Relaxed structures: amorphous SiO2/HfO2 with an oxide layer of 50% Mo and 50% Pa

Each slab has the added oxide between SiO2 below and HfO2 above. Learned potentials melted, quenched and relaxed it. DFT then relaxed only its middle, for up to 12 steps.

A slab (Hf24Mo4O118Pa4Si24), relaxed in r2SCAN:
174
Lattice="10.5 0 0 0 10.5 0 0 0 30" pbc="T T F"
O 9.98 6.447 5.05
O 8.835 9.25 5.07
O 1.002 4.284 5.396
O 8.344 1.584 5.477
Si 9.176 7.733 5.688
O 3.7 4.014 5.813
O 8.813 4.104 5.791
O 5.351 8.254 5.844
O 4.013 0.08 5.851
O 2.123 1.965 5.917
Si 10.143 5.045 5.89
O 7.734 7.048 5.88
Si 8.335 0.041 5.999
O 6.27 3.27 6.062
Si 2.203 3.553 6.221
Si 7.845 2.907 6.312
O 1.362 9.98 6.275
O 6.756 10.362 6.339
O 5.545 5.747 6.432
Si 2.582 0.539 6.504
Si 5.262 9.753 6.468
Si 5.084 4.227 6.63
Si 6.294 7.138 6.561
O 10.095 8.07 6.985
O 9.394 0.018 7.254
Si 0.196 9.522 7.34
O 10.331 5.324 7.492
O 1.98 3.914 7.81
O 7.871 2.614 7.927
O 2.798 0.661 8.103
O 6.611 7.559 8.109
O 4.989 9.603 8.055
O 4.756 4.007 8.199
Si 0.583 4.335 8.539
O 10.26 2.956 8.712
O 0.914 9.46 8.789
Si 5.934 8.75 9.039
Si 8.746 2.885 9.236
Si 1.954 0.111 9.381
O 5.695 1.789 9.452
Si 5.145 3.315 9.624
O 6.975 9.89 9.579
O 8.605 4.391 9.873
O 1.267 1.397 10.083
O 1.132 4.327 10.111
Si 6.831 0.889 10.209
O 8.26 1.672 10.185
O 4.965 8.187 10.212
O 2.9 9.843 10.415
O 6.213 4.149 10.492
O 3.907 3.377 10.629
Si 1.111 2.819 10.871
Si 7.556 4.79 11.047
Si 3.813 8.793 11.207
O 7.275 6.356 11.277
O 10.176 2.851 11.665
O 6.419 0.777 11.773
O 2.947 7.604 11.843
O 2.152 2.695 12.099
O 7.031 8.804 12.113
Si 3.479 3.605 12.185
O 4.521 9.564 12.437
O 8.095 4.186 12.457
O 3.107 5.151 12.457
Si 7.412 7.322 12.568
Si 6.059 9.975 12.666
O 9.011 7.337 12.874
O 0.944 9.122 12.882
Si 2.515 6.552 12.971
O 0.903 6.448 13.256
O 4.447 3.183 13.412
Mo 9.611 3.457 13.351
O 0.838 3.724 13.825
Mo 10.313 8.278 13.788
O 6.509 6.921 13.852
O 9.185 1.966 14.091
O 6.359 10.192 14.22
O 9.309 9.613 14.387
O 2.954 6.763 14.535
O 9.345 4.775 14.772
O 6.773 2.304 15.094
O 6.784 4.774 15.183
Pa 1.041 5.231 15.392
Pa 7.785 0.537 15.496
Pa 4.936 3.422 15.502
O 0.302 7.653 15.519
Mo 6.513 6.66 15.773
O 8.069 7.647 15.885
O 3.111 9.32 15.938
O 2.736 3.753 15.966
O 4.75 5.718 16.105
O 4.368 1.339 16.312
Hf 3.554 7.442 16.419
O 5.518 8.039 16.352
O 0.274 3.889 16.743
Pa 8.183 4.072 16.734
Si 3.269 0.175 16.765
O 8.783 2.075 16.843
O 1.846 0.92 16.907
O 1.988 6.238 17.089
Hf 9.613 8.162 17.141
O 6.722 0.255 17.233
O 9.322 10.11 17.228
O 6.064 3.263 17.398
O 7.101 5.814 17.366
Hf 1.839 2.775 17.563
O 9.549 6.116 17.662
O 3.951 10.357 18.246
Hf 5.455 1.346 18.367
O 3.436 7.802 18.54
O 3.671 2.588 18.594
Hf 9.078 1.048 18.651
O 8.038 7.909 18.711
O 0.442 8.07 18.722
O 0.26 2.071 18.891
O 8.771 4.131 18.933
O 1.707 4.294 19.057
O 7.321 1.847 19.206
Hf 2.027 6.4 19.197
Mo 8.801 6.245 19.4
O 5.739 10.297 19.923
O 3.632 5.56 20.03
Hf 3.903 9.144 20.007
O 9.134 10.134 20.105
O 7.328 5.579 20.186
O 10.393 5.651 20.164
Hf 0.228 3.564 20.323
Hf 3.569 3.666 20.312
O 2.141 10.126 20.289
Hf 7.308 3.496 20.382
Hf 7.211 8.95 20.384
Hf 0.499 9.139 20.436
O 5.43 2.817 20.715
O 5.55 7.929 20.815
O 9.024 2.568 20.938
O 1.913 7.613 20.867
O 8.957 7.6 20.889
O 1.933 2.666 20.961
O 0.248 3.714 22.507
O 3.747 3.712 22.511
O 7.252 3.717 22.513
O 0.253 8.963 22.52
O 3.762 8.966 22.518
O 7.258 8.968 22.523
O 0.254 1.189 22.702
O 3.753 1.19 22.708
O 7.254 1.194 22.714
O 0.253 6.442 22.706
O 3.753 6.443 22.705
O 7.253 6.444 22.713
Hf 2.002 2.308 22.992
Hf 5.502 2.308 22.999
Hf 9.005 2.309 22.995
Hf 2.004 7.559 23
Hf 5.505 7.56 23.005
Hf 9.005 7.562 23.005
Hf 0.251 4.972 24.09
Hf 3.75 4.973 24.092
Hf 7.252 4.973 24.097
Hf 0.255 10.226 24.098
Hf 3.755 10.225 24.099
Hf 7.255 10.226 24.104
O 2.002 0.876 24.523
O 5.502 0.876 24.528
O 9.008 0.877 24.525
O 2 3.683 24.461
O 5.5 3.683 24.466
O 9.002 3.684 24.464
O 2.002 6.122 24.521
O 5.499 6.122 24.528
O 9.004 6.123 24.525
O 2.007 8.934 24.469
O 5.505 8.936 24.474
O 9.005 8.935 24.477

A slab (Hf24Mo4O118Pa4Si24), relaxed in r2SCAN:
174
Lattice="10.5 0 0 0 10.5 0 0 0 30" pbc="T T F"
O 6.786 10.088 5.061
O 1.712 0.873 5.189
O 9.535 0.22 5.266
O 4.285 0.281 5.254
O 4.627 8.132 5.32
O 7.779 2.079 5.62
O 3.583 2.873 5.613
O 4.343 5.45 5.568
O 2.183 6.984 5.636
Si 5.308 9.598 5.671
Si 8.001 0.454 5.799
Si 3.167 1.306 5.822
O 9.868 6.897 5.945
Si 0.483 0.132 6.001
Si 3.774 6.914 6.032
O 8.024 4.979 6.212
O 0.832 9.074 6.274
Si 4.42 4.039 6.396
Si 0.841 7.464 6.423
Si 7.532 3.424 6.544
O 5.934 3.531 6.602
Si 8.569 6.41 6.834
O 7.524 7.674 7.076
O 5.565 9.463 7.268
O 7.997 10.326 7.328
O 0.487 0.898 7.448
O 3.092 1.121 7.427
O 3.866 6.94 7.676
Si 7.041 9.083 7.83
O 8.294 2.97 7.895
O 3.903 4.361 7.91
O 1.005 6.893 7.947
O 9.058 6.115 8.345
Si 1.804 0.98 8.392
Si 3.947 5.738 8.783
Si 10.372 6.71 9.088
O 2.181 10.126 9.202
O 6.838 8.77 9.36
O 1.606 2.151 9.504
Si 8.137 2.53 9.509
O 5.416 5.936 9.496
O 8.83 1.061 9.782
O 10.241 8.174 9.796
O 2.882 5.749 9.963
O 0.22 5.694 10.285
O 6.722 2.341 10.421
O 8.819 3.739 10.363
O 4.516 9.694 10.531
Si 2.914 9.986 10.644
Si 6.029 9.116 10.717
Si 2.046 2.268 11.085
Si 5.813 6.207 11.053
Si 8.615 0.296 11.228
O 3.157 3.442 11.238
O 7.376 5.808 11.242
Si 0.318 8.65 11.253
O 1.935 8.877 11.347
Si 3.156 5.036 11.411
O 7.179 10.017 11.414
O 2.779 0.87 11.461
O 5.788 7.75 11.519
O 9.931 9.951 11.613
Si 8.293 4.557 11.662
O 4.639 5.467 11.911
Si 0.363 5.894 11.885
Si 6.899 2.2 12.101
O 0.845 2.59 12.103
O 8.376 1.475 12.308
O 1.884 5.536 12.278
O 0.032 7.424 12.285
O 9.657 4.95 12.53
O 7.311 3.7 12.631
O 5.757 1.506 12.98
Pa 0.154 2.913 14.159
O 1.563 0.925 14.294
O 1.359 4.678 14.541
O 4.875 4.863 14.603
O 9.231 2.055 14.852
Pa 5.566 0.806 15.107
O 7.067 9.815 15.135
O 3.058 7.037 15.246
O 6.64 2.671 15.331
O 7.576 5.434 15.528
Mo 6.125 4.369 15.619
O 3.833 10.044 15.619
O 3.934 2.063 15.72
O 10.459 6.584 15.675
Mo 1.7 6.026 15.767
Mo 2.312 1.129 15.857
O 1.334 2.573 16.247
O 9.077 0.149 16.847
O 8.45 7.99 16.805
Hf 8.97 6.012 16.937
Mo 7.763 9.625 16.878
O 9.87 4.208 17.032
O 2.263 4.915 17.003
O 1.668 0.093 17.142
O 6.206 0.435 17.215
O 5.703 7.808 17.195
Pa 3.708 8.342 17.165
O 5.599 4.397 17.315
O 1.714 7.479 17.311
Pa 0.818 3.866 18.518
O 7.536 5.759 18.723
O 9.991 6.23 18.684
O 3.895 6.963 18.726
O 10.24 2.009 18.84
O 7.56 9.443 18.892
O 2.255 2.151 18.955
O 7.57 2.202 19.034
O 10.306 9.224 19.021
O 2.389 9.242 19.078
O 5.022 9.319 19.058
Hf 6.433 3.934 19.168
Hf 0.977 0.404 19.265
Hf 5.958 7.306 19.292
Hf 1.015 7.561 19.301
Hf 6.176 0.588 19.399
O 5.06 2.466 19.377
O 1.781 5.614 19.426
O 5.269 5.293 19.994
O 9.997 4.062 20.349
Hf 8.945 2.233 20.5
Hf 8.87 5.852 20.471
Hf 8.902 9.245 20.525
Hf 3.471 2.146 20.571
Hf 3.447 5.881 20.579
Hf 3.704 9.236 20.636
O 10.028 0.483 20.793
O 7.481 7.494 20.828
O 4.755 0.504 20.873
O 10.03 7.488 20.855
O 2.197 0.502 20.987
O 7.494 0.481 20.993
O 2.71 3.964 21.048
O 7.534 4.036 20.957
O 2.238 7.589 21.032
O 4.814 7.581 20.979
O 3.425 2.269 22.68
O 8.676 2.265 22.677
O 3.426 5.768 22.679
O 8.675 5.764 22.677
O 3.425 9.266 22.68
O 8.674 9.264 22.678
O 0.897 2.265 22.876
O 6.148 2.265 22.874
O 0.897 5.767 22.874
O 6.146 5.765 22.873
O 0.897 9.267 22.875
O 6.146 9.265 22.873
Hf 2.009 0.517 23.163
Hf 7.259 0.515 23.159
Hf 2.01 4.018 23.163
Hf 7.261 4.015 23.16
Hf 2.011 7.517 23.162
Hf 7.259 7.516 23.16
Hf 4.675 2.265 24.265
Hf 9.922 2.265 24.263
Hf 4.673 5.764 24.263
Hf 9.922 5.764 24.263
Hf 4.674 9.264 24.264
Hf 9.924 9.264 24.264
O 3.376 0.518 24.638
O 8.625 0.518 24.635
O 3.376 4.022 24.639
O 8.626 4.017 24.636
O 3.377 7.518 24.638
O 8.626 7.516 24.635
O 0.568 0.515 24.687
O 5.818 0.515 24.686
O 0.567 4.015 24.685
O 5.818 4.014 24.685
O 0.568 7.516 24.687
O 5.819 7.514 24.683

A slab (Hf24Mo4O118Pa4Si24), relaxed in r2SCAN:
174
Lattice="10.5 0 0 0 10.5 0 0 0 30" pbc="T T F"
O 10.209 9.089 5.165
O 5.078 9.391 5.23
O 7.659 10.104 5.155
O 9.969 1.146 5.252
O 5.818 1.536 5.27
O 4.571 6.675 5.346
O 2.568 8.235 5.365
O 1.618 2.688 5.515
Si 6.171 0 5.731
O 4.926 4.071 5.717
Si 9.177 10.267 5.685
O 2.42 5.132 5.756
Si 4.148 8.184 5.819
O 7.561 3.459 5.904
Si 1.2 8.951 5.879
O 1.77 10.483 5.891
Si 0.911 1.338 6.021
Si 6.017 2.934 6.109
Si 4.015 5.354 6.134
Si 1.333 4.062 6.35
O 10.188 4.301 6.357
Si 8.727 3.839 6.994
O 0.701 8.116 7.183
O 9.097 10.41 7.325
O 6.209 0.022 7.361
O 4.386 8.223 7.442
O 0.667 1.459 7.621
O 5.759 2.565 7.68
O 4.184 5.686 7.743
O 1.819 3.884 7.871
O 8.077 5.046 7.855
O 8.884 2.545 7.967
Si 9.695 1.157 8.211
Si 5.887 1.155 8.471
Si 4.749 7.035 8.502
O 6.361 6.863 8.712
Si 0.97 7.788 8.718
O 4.292 0.798 8.79
O 1.731 6.355 8.861
Si 7.157 5.52 9.113
Si 1.877 4.781 9.229
O 10.018 7.721 9.403
O 1.949 8.894 9.403
O 5.994 4.484 9.619
O 9.77 0.814 9.765
O 6.76 0.971 9.803
O 4.168 7.564 9.929
O 0.49 4.372 9.988
O 3.275 4.558 10.103
Si 3.662 1.113 10.222
O 8.197 5.916 10.332
O 7.543 8.704 10.335
O 2.159 1.682 10.454
Si 4.745 4.014 10.582
Si 3.069 8.61 10.557
O 4.603 2.392 10.685
Mo 8.796 7.731 10.87
O 3.673 10.121 11
Si 9.78 0.305 11.292
Si 6.932 1.152 11.432
O 10.256 9.268 11.432
O 7.322 2.753 11.555
Pa 9.92 4.49 11.805
O 8.303 0.427 11.892
O 0.094 6.363 11.874
O 2.429 8.01 11.896
Si 1.681 2.041 11.987
O 5.323 4.439 12.07
O 0.272 1.232 12.181
O 1.274 3.551 12.301
O 5.761 0.638 12.42
Si 6.765 3.872 12.615
O 8.654 7.76 12.606
O 8.014 4.873 12.737
O 2.915 1.628 12.953
Pa 0.675 8.142 13.246
Pa 4.055 0.056 13.743
O 2.023 9.759 13.853
O 6.65 3.082 14
O 10.318 4.662 14.157
O 4.775 8.701 14.489
O 10.162 9.449 14.632
O 1.222 7.152 14.96
O 0.992 2.309 15.315
O 5.247 1.37 15.379
Si 6.274 2.637 15.477
Mo 0.42 3.95 15.617
O 2.422 4.557 15.588
O 3.108 0.321 15.771
Si 4.948 7.91 15.905
Pa 0.96 10.458 15.898
O 6.482 7.293 16.014
O 5.544 4.044 16.054
O 3.856 6.733 16.163
O 7.375 2.15 16.484
O 9.445 3.498 16.485
Mo 3.827 4.292 16.683
Hf 1.9 6.886 16.835
O 7.614 9.813 16.782
O 9.372 7.754 16.963
O 0.514 5.299 17.099
O 4.815 9.02 17.086
O 10.024 0.71 17.167
O 3.628 2.624 17.228
Mo 7.717 8.113 17.18
O 1.851 8.871 17.164
Hf 4.63 0.471 17.256
Hf 8.2 1.077 17.993
O 3.498 5.109 18.142
Hf 9.434 4.456 18.339
O 8.156 5.876 18.42
O 3.138 0.59 18.586
O 6.156 0.696 18.574
O 1.022 3.15 18.907
O 1.9 7.092 18.906
O 7.086 8.062 18.869
O 8.192 2.923 19.066
Hf 2.89 2.424 19.384
Hf 2.589 9.073 19.372
O 0.921 10.08 19.634
O 8.414 10.263 19.552
O 4.742 3.082 19.823
O 4.498 9.366 20.03
O 9.938 5.043 20.226
Hf 8.083 6.713 20.317
Hf 6.332 9.951 20.389
O 9.8 7.738 20.542
Hf 6.527 3.12 20.552
Hf 1.023 6.552 20.669
Hf 0.356 3.114 20.831
Hf 9.968 10.038 20.841
O 2.089 1.856 21.043
O 9.818 1.49 21.076
O 7.285 4.931 21.074
O 6.912 1.3 21.168
O 1.857 4.788 21.159
O 2.079 8.232 21.162
O 7.293 8.37 21.224
O 0.736 3.119 22.789
O 5.987 3.122 22.794
O 0.741 6.622 22.792
O 5.99 6.62 22.793
O 0.739 10.124 22.792
O 5.989 10.123 22.794
O 3.264 3.121 22.991
O 8.515 3.12 22.989
O 3.268 6.62 22.99
O 8.518 6.621 22.987
O 3.267 10.121 22.99
O 8.516 10.121 22.996
Hf 2.154 1.37 23.275
Hf 7.404 1.371 23.279
Hf 2.154 4.871 23.276
Hf 7.403 4.871 23.276
Hf 2.156 8.371 23.276
Hf 7.405 8.37 23.278
Hf 4.739 3.12 24.381
Hf 9.991 3.119 24.377
Hf 4.742 6.619 24.38
Hf 9.99 6.619 24.377
Hf 4.741 10.121 24.379
Hf 9.994 10.12 24.38
O 0.789 1.372 24.749
O 0.786 4.87 24.747
O 6.037 4.87 24.75
O 0.788 8.372 24.748
O 3.596 1.371 24.802
O 6.037 1.372 24.751
O 8.848 1.372 24.805
O 3.595 4.871 24.805
O 8.845 4.871 24.8
O 3.597 8.371 24.802
O 6.038 8.369 24.75
O 8.847 8.368 24.804

A slab (Hf24Mo4O118Pa4Si24), relaxed in r2SCAN:
174
Lattice="10.5 0 0 0 10.5 0 0 0 31" pbc="T T F"
O 7.376 3.233 5.281
O 6.539 0.26 5.689
Si 7.037 1.801 6.066
O 9.09 5.178 6.181
O 6.461 5.6 6.235
Si 7.638 4.477 6.322
O 8.537 1.467 6.594
O 4.227 7.091 6.695
O 10.352 9.984 6.65
O 5.668 2.308 6.806
O 6.605 8.215 6.753
O 0.634 2.072 6.874
O 10.481 7.232 6.909
Si 6.073 9.755 6.905
O 4.453 9.65 7.042
Si 5.798 6.813 7.064
Si 9.944 0.983 7.18
O 2.06 8.692 7.176
O 3.15 3.108 7.271
O 0.946 4.693 7.283
Si 10.15 5.696 7.306
Si 0.469 8.68 7.426
Si 3.575 8.362 7.512
Si 1.544 3.213 7.612
O 7.687 3.846 7.82
Si 4.573 2.698 7.932
O 6.627 10.364 8.321
O 5.784 6.479 8.671
O 9.738 0.863 8.781
O 5.279 3.87 8.846
O 9.519 5.755 8.8
O 4.537 1.378 8.887
O 0.088 8.867 9.008
O 3.736 7.984 9.101
O 1.504 2.949 9.199
Si 6.876 3.673 9.204
Si 5.978 0.838 9.453
O 6.997 2.109 9.637
Si 4.733 6.899 9.845
Si 10.46 10.309 9.794
O 1.473 0.391 10.01
Si 8.82 5.592 10.213
O 7.491 4.66 10.283
Si 1.692 1.94 10.431
O 3.69 5.841 10.481
O 8.354 7.041 10.687
O 5.631 0.352 10.959
O 5.711 7.221 11.118
O 3.112 2.063 11.208
O 9.864 4.956 11.217
O 9.718 10.326 11.218
O 0.529 2.404 11.452
O 7.321 9.142 11.517
Si 7.199 7.573 11.656
Si 3.277 5.588 12.029
O 1.696 5.384 12.166
Si 6.399 10.249 12.259
O 3.935 4.187 12.486
Si 0.156 5.247 12.57
Si 9.181 0.098 12.738
Si 3.399 2.68 12.669
O 7.64 0.663 12.838
O 3.73 6.834 12.959
Si 0.476 2.487 13.065
O 10.206 6.644 13.217
O 7.62 7.196 13.217
O 5.414 9.571 13.359
O 10.105 1.207 13.519
O 10.381 3.936 13.5
O 9.365 9.187 13.512
O 4.545 1.961 13.592
O 2.035 2.504 13.555
Si 9.091 7.636 13.862
Pa 4.156 8.134 14.557
O 4.365 4.219 15.16
O 2.737 9.333 15.311
Mo 4.566 2.421 15.42
O 9.415 7.503 15.444
O 2.641 6.668 15.593
O 6.088 1.877 15.876
O 5.17 6.897 15.896
O 3.22 1.439 16.001
O 0.261 5.09 16.196
Pa 0.658 7.157 16.667
O 0.658 0.244 16.901
Pa 3.985 5.415 16.912
O 8.283 0.42 17.225
Hf 2.812 10.286 17.191
O 7.098 8.346 17.341
O 4.774 10.016 17.346
O 1.301 3.004 17.556
O 4.234 3.321 17.585
O 8.984 3.451 17.789
Mo 0.134 4.192 17.798
O 6.33 5.324 17.88
O 2.169 8.463 17.902
O 2.045 5.928 17.97
O 9.959 8.643 17.978
Mo 9.809 10.393 17.99
O 10.004 6.181 18.345
Hf 6.486 10.413 18.357
O 6.371 1.948 18.468
O 4.51 6.908 18.543
Mo 6.433 7.274 18.508
Hf 7.173 3.718 18.776
O 2.72 0.847 18.97
Hf 4.317 2.208 19.343
O 10.491 0.631 19.518
Hf 2.667 7.302 19.532
O 8.141 9.886 19.489
O 5.916 8.637 19.634
O 0.443 4.361 19.676
O 7.633 6.654 19.676
O 5.153 0.468 20.037
O 3.296 5.179 19.993
O 5.588 3.677 20.171
O 8.393 4.233 20.332
Hf 9.599 6.067 20.325
O 1.803 9.102 20.459
Hf 1.65 0.838 20.789
O 2.87 2.599 20.794
O 1.194 6.597 20.803
O 4.046 7.668 21.123
O 8.287 1.499 21.277
Hf 1.664 4.209 21.329
Pa 4.942 5.46 21.259
O 9.509 7.937 21.272
Hf 8.534 10.019 21.364
Hf 4.871 9.534 21.465
O 0.458 2.454 21.594
Hf 9.081 3.126 21.864
Hf 0.856 8.319 21.942
O 3.22 0.026 22.099
O 10.227 4.997 22.115
O 0.006 10.251 22.118
O 6.674 5.439 22.187
O 6.701 9.971 22.163
O 3.139 5.151 22.337
O 1.504 3.846 23.823
O 4.998 3.847 23.821
O 8.501 3.851 23.817
O 1.499 9.097 23.819
O 5.007 9.098 23.817
O 8.498 9.099 23.82
O 1.5 1.122 24.019
O 5.004 1.122 24.013
O 8.502 1.127 24.004
O 1.504 6.372 24.015
O 5.001 6.374 24.011
O 8.501 6.375 24.012
Hf 3.251 0.009 24.302
Hf 6.753 0.007 24.302
Hf 10.249 0.009 24.303
Hf 3.252 5.257 24.307
Hf 6.75 5.259 24.302
Hf 10.251 5.26 24.302
Hf 1.501 2.595 25.407
Hf 5.003 2.591 25.404
Hf 8.501 2.593 25.398
Hf 1.501 7.843 25.402
Hf 5.003 7.843 25.402
Hf 8.5 7.844 25.403
O 3.253 1.444 25.83
O 6.756 1.442 25.827
O 10.246 1.445 25.83
O 3.251 3.885 25.781
O 6.75 3.884 25.772
O 10.249 3.887 25.774
O 3.253 6.695 25.83
O 6.75 6.693 25.829
O 10.251 6.695 25.828
O 3.251 9.136 25.771
O 6.75 9.135 25.778
O 10.246 9.136 25.775

A slab (Hf24Mo4O118Pa4Si24), relaxed in r2SCAN:
174
Lattice="10.5 0 0 0 10.5 0 0 0 30" pbc="T T F"
O 6.931 1.698 5.108
O 6.355 4.455 5.338
O 7.755 9.486 5.332
O 8.863 3.273 5.457
O 6.727 7.056 5.607
O 9.401 7.14 5.695
Si 7.271 3.165 5.752
Si 6.895 0.259 5.91
O 0.881 2.665 5.945
O 5.298 10.439 5.912
O 4.234 6.1 6.022
Si 8.002 7.991 5.994
Si 5.842 5.8 6.153
O 1.516 6.285 6.161
O 3.029 1.208 6.53
Si 10.006 3.238 6.594
O 3.01 3.944 6.552
Si 2.876 5.554 6.746
Si 10.464 6.344 6.701
Si 2.219 2.569 6.864
O 10.113 4.796 7.04
Si 4.367 0.51 7.115
O 10.215 10.086 7.212
O 7.133 3.147 7.365
O 7.339 0.576 7.468
O 8.03 8.326 7.579
O 6.109 5.636 7.74
O 9.803 2.257 7.913
O 5.075 1.674 8.018
Si 9.66 0.68 8.102
O 10.271 7.116 8.125
O 4.183 9.731 8.077
Si 6.678 1.872 8.235
O 2.779 5.827 8.346
O 1.797 2.549 8.444
Si 8.895 7.682 8.783
Si 6.233 6.467 9.105
O 5.661 7.97 9.085
O 7.831 6.52 9.385
Si 4.729 9.191 9.498
O 9.322 0.554 9.669
O 7.194 2.077 9.715
Si 3.539 5.292 9.739
O 3.601 3.658 9.869
Si 2.331 2.654 9.96
O 5.082 5.74 10.023
O 9.077 8.527 10.122
O 3.346 8.92 10.282
O 0.86 9.663 10.319
O 2.622 1.117 10.446
O 5.593 10.138 10.501
Si 9.807 9.849 10.629
Si 2.316 10.031 10.834
O 1.258 3.479 10.94
O 2.531 5.809 10.91
Si 7.573 2.348 11.281
O 6.556 3.603 11.619
O 9.094 2.627 11.711
Si 1.354 5.016 11.666
O 10.471 5.886 11.686
O 6.957 1.145 12.15
Si 6.02 10.346 12.072
O 9.433 10.181 12.166
O 7.872 6.032 12.347
O 2.305 9.829 12.429
O 6.997 9.132 12.565
Mo 6.49 4.937 12.871
O 4.968 5.65 12.892
Si 9.415 6.281 12.9
O 4.712 0.107 12.996
O 2.491 1.771 13.246
O 1.625 4.569 13.191
O 9.341 7.864 13.242
Si 8.508 9.259 13.213
Pa 0.234 2.41 13.283
Si 3.146 0.328 13.4
O 9.751 5.358 14.168
O 6.911 4.385 14.446
O 0.443 0.793 14.508
O 9.134 2.718 14.507
O 4.597 7.816 14.539
O 1.853 7.041 14.604
O 8.376 9.925 14.666
O 2.888 10.097 14.901
O 4.931 2.821 14.966
O 1.204 3.187 15.196
Mo 1.527 5.071 15.212
Mo 3.115 8.201 15.208
O 3.025 5.067 15.968
Pa 8.69 4.2 16.054
O 5.78 0.532 16.199
Pa 1.19 1.162 16.444
Mo 5.174 2.167 16.492
O 0.385 5.342 16.505
O 7.788 5.68 16.618
Pa 8.076 10.369 16.749
O 10.202 10.234 16.781
O 7.083 2.574 16.891
O 3.224 8.055 16.934
O 3.297 1.957 16.961
O 7.022 8.725 17.025
O 10.172 2.473 17.095
O 5.051 3.543 18.073
O 1.477 1.307 18.711
O 8.715 9.265 18.737
O 8.427 1.298 18.776
O 8.608 3.914 18.76
O 5.112 6.668 18.803
O 1.559 9.159 18.816
O 5.175 1.336 18.893
O 1.581 3.788 18.873
O 1.537 6.667 18.904
O 8.632 6.78 18.931
O 5.006 9.137 18.858
Hf 3.337 2.662 19.021
Hf 6.786 7.984 18.959
Hf 6.836 2.696 19.055
Hf 3.31 7.998 19.118
Hf 10.31 2.775 19.164
Hf 10.362 7.973 19.258
O 3.523 4.221 20.328
Hf 1.619 5.289 20.322
Hf 8.554 5.366 20.322
Hf 1.569 0.034 20.361
Hf 5.085 0.002 20.367
Hf 8.569 0.061 20.388
O 6.702 4.232 20.355
Hf 5.106 5.485 20.383
O 6.865 9.415 20.476
O 10.311 4.26 20.583
O 3.289 9.434 20.63
O 3.259 1.485 20.721
O 10.33 9.419 20.687
O 6.881 1.49 20.82
O 10.305 1.476 20.764
O 3.339 6.736 20.802
O 6.832 6.741 20.807
O 10.343 6.732 20.848
O 1.579 0.343 22.481
O 5.081 0.344 22.48
O 8.577 0.337 22.478
O 1.573 5.592 22.479
O 5.08 5.594 22.476
O 8.582 5.587 22.477
O 1.58 2.868 22.669
O 5.079 2.87 22.667
O 8.579 2.863 22.673
O 1.579 8.118 22.67
O 5.079 8.12 22.668
O 8.581 8.114 22.67
Hf 10.329 1.749 22.962
Hf 3.329 1.753 22.962
Hf 6.828 1.75 22.963
Hf 3.327 7.004 22.959
Hf 6.828 7.001 22.958
Hf 10.328 6.998 22.963
Hf 1.578 4.336 24.061
Hf 5.079 4.337 24.058
Hf 8.579 4.335 24.061
Hf 1.579 9.585 24.062
Hf 5.08 9.586 24.061
Hf 8.579 9.583 24.061
O 3.329 0.378 24.433
O 6.829 0.377 24.437
O 10.327 0.375 24.433
O 3.327 5.628 24.429
O 6.828 5.628 24.429
O 10.326 5.625 24.438
O 3.329 3.187 24.487
O 6.826 3.187 24.488
O 10.33 3.184 24.488
O 3.33 8.436 24.489
O 6.828 8.435 24.484
O 10.329 8.434 24.489
